Relaxed surfaces of InZr3N2 (P63/mmc)

Miller indices refer to the conventional cell with roughly a = 3.3 Å, c = 20.4 Å. A slab's termination, or an adsorbate's site, needn't be the most stable one. Unless it was free, the lattice is the bulk crystal's, which may come from another functional.

A (10-10) slab (6 In, 12 N and 18 Zr atoms), relaxed in r2SCAN with the first 20 atoms held:
36
Lattice="3.2578 0 0 0 20.374 0 0 0 26.2852" pbc="T T F"
Zr 0 2.607 11.262
Zr 0 7.58 11.262
N 0 11.495 11.262
N 0 19.066 11.262
N 1.629 1.308 12.202
N 1.629 8.879 12.202
Zr 1.629 12.794 12.202
Zr 1.629 17.767 12.202
Zr 0 0 13.143
In 0 5.094 13.143
Zr 0 10.187 13.143
In 0 15.281 13.143
Zr 1.629 2.607 14.083
Zr 1.629 7.58 14.083
N 1.629 11.495 14.083
N 1.629 19.066 14.083
N 0 1.308 15.023
N 0 8.879 15.023
Zr 0 12.794 15.023
Zr 0 17.767 15.023
In 0 5.094 7.629
Zr 1.629 2.541 8.614
Zr 1.629 7.646 8.614
N 0 1.242 9.327
N 0 8.945 9.327
Zr 1.629 0.061 10.43
In 1.629 5.094 10.37
Zr 1.629 10.126 10.43
Zr 1.629 10.248 15.855
In 1.629 15.281 15.916
Zr 1.629 20.313 15.855
N 0 11.429 16.958
N 0 19.132 16.958
Zr 1.629 12.728 17.671
Zr 1.629 17.833 17.671
In 0 15.281 18.656

A (10-10) slab (6 In, 12 N and 18 Zr atoms), relaxed in r2SCAN with the first 20 atoms held:
36
Lattice="3.2578 0 0 0 20.374 0 0 0 26.2852" pbc="T T F"
In 0 5.094 6.379
Zr 1.629 2.541 7.364
Zr 1.629 7.646 7.364
N 0 1.242 8.077
N 0 8.945 8.077
In 1.629 5.094 9.12
Zr 1.629 0.061 9.18
Zr 1.629 10.126 9.18
Zr 0 2.607 10.012
Zr 0 7.58 10.012
N 0 11.495 10.012
N 0 19.066 10.012
N 1.629 1.308 10.952
N 1.629 8.879 10.952
Zr 1.629 12.794 10.952
Zr 1.629 17.767 10.952
Zr 0 0 11.893
In 0 5.094 11.893
Zr 0 10.187 11.893
In 0 15.281 11.893
N 1.629 11.556 12.747
N 1.629 19.005 12.747
Zr 1.629 2.479 12.835
Zr 1.629 7.708 12.835
N 0 1.354 13.806
N 0 8.833 13.806
Zr 0 12.846 13.778
Zr 0 17.715 13.778
Zr 1.629 10.296 14.578
Zr 1.629 20.265 14.578
In 1.629 15.281 14.688
N 0 11.45 15.698
N 0 19.111 15.698
Zr 1.629 12.729 16.418
Zr 1.629 17.832 16.418
In 0 15.281 17.417

A (10-10) slab with O added as an adsorbate (12 In, 24 N, 1 O and 36 Zr atoms), relaxed in r2SCAN with the first 40 atoms held:
73
Lattice="6.5155 0 0 0 20.374 0 0 0 26.2852" pbc="T T F"
In 0 5.094 6.379
In 3.258 5.094 6.379
Zr 1.629 2.541 7.364
Zr 4.887 2.541 7.364
Zr 1.629 7.646 7.364
Zr 4.887 7.646 7.364
N 0 1.242 8.077
N 3.258 1.242 8.077
N 0 8.945 8.077
N 3.258 8.945 8.077
In 1.629 5.094 9.12
In 4.887 5.094 9.12
Zr 1.629 0.061 9.18
Zr 4.887 0.061 9.18
Zr 1.629 10.126 9.18
Zr 4.887 10.126 9.18
Zr 0 2.607 10.012
Zr 3.258 2.607 10.012
Zr 0 7.58 10.012
Zr 3.258 7.58 10.012
N 0 11.495 10.012
N 3.258 11.495 10.012
N 0 19.066 10.012
N 3.258 19.066 10.012
N 1.629 1.308 10.952
N 4.887 1.308 10.952
N 1.629 8.879 10.952
N 4.887 8.879 10.952
Zr 1.629 12.794 10.952
Zr 4.887 12.794 10.952
Zr 1.629 17.767 10.952
Zr 4.887 17.767 10.952
Zr 0 0 11.893
Zr 3.258 0 11.893
In 0 5.094 11.893
In 3.258 5.094 11.893
Zr 0 10.187 11.893
Zr 3.258 10.187 11.893
In 0 15.281 11.893
In 3.258 15.281 11.893
N 1.63 11.558 12.747
N 4.886 11.558 12.747
Zr 1.631 2.479 12.828
Zr 4.885 2.479 12.828
Zr 1.632 7.703 12.822
Zr 4.883 7.703 12.822
N 1.63 18.995 12.751
N 4.885 18.995 12.751
N 0 1.36 13.803
N 3.258 1.364 13.808
N 0 8.84 13.799
N 3.258 8.836 13.82
Zr 0 12.836 13.777
Zr 3.258 12.83 13.765
Zr 0 17.707 13.787
Zr 3.258 17.696 13.784
Zr 1.637 10.303 14.574
Zr 4.878 10.303 14.574
Zr 1.627 20.266 14.571
Zr 4.888 20.266 14.571
In 1.611 15.259 14.715
In 4.905 15.259 14.715
N 0 11.428 15.628
N 3.258 11.472 15.703
N 0 19.124 15.689
N 3.258 19.133 15.69
Zr 1.65 17.85 16.41
Zr 4.865 17.85 16.41
Zr 1.568 12.75 16.492
Zr 4.947 12.75 16.492
In 3.258 15.305 17.407
In 0 15.544 17.557
O 0 13.324 17.749
